Relaxed crystal structures

LiScB2O5 (P-1), relaxed in HSE06:
{"group": "P-1", "cell": {"a": 3.208, "b": 6.519, "c": 9.491, "alpha": 107.04, "beta": 95.42, "gamma": 86.89}, "sites": [["Sc", "2i", 0.7001, 0.2013, 0.3368], ["Li", "2i", 0.2936, 0.3984, 0.0681], ["B", "2i", 0.654, 0.6758, 0.3597], ["B", "2i", 0.3014, 0.8561, 0.1699], ["O", "2i", 0.2234, 0.6927, 0.0546], ["O", "2i", 0.1701, 0.07, 0.1962], ["O", "2i", 0.5849, 0.4726, 0.2798], ["O", "2i", 0.5805, 0.8462, 0.2982], ["O", "2i", 0.779, 0.7344, 0.5087]]}

MgScAlO4 (P2/m), relaxed in HSE06:
{"group": "P2/m", "cell": {"a": 5.662, "b": 3.223, "c": 8.448, "beta": 103.47}, "sites": [["Sc", "1a", 0, 0, 0], ["Sc", "1e", 0.5, 0.5, 0], ["Mg", "2m", 0.785, 0, 0.3524], ["Al", "2n", 0.2921, 0.5, 0.3597], ["O", "2m", 0.7107, 0, 0.1145], ["O", "2n", 0.2095, 0.5, 0.1334], ["O", "2m", 0.1462, 0, 0.3825], ["O", "2n", 0.6149, 0.5, 0.3913]]}
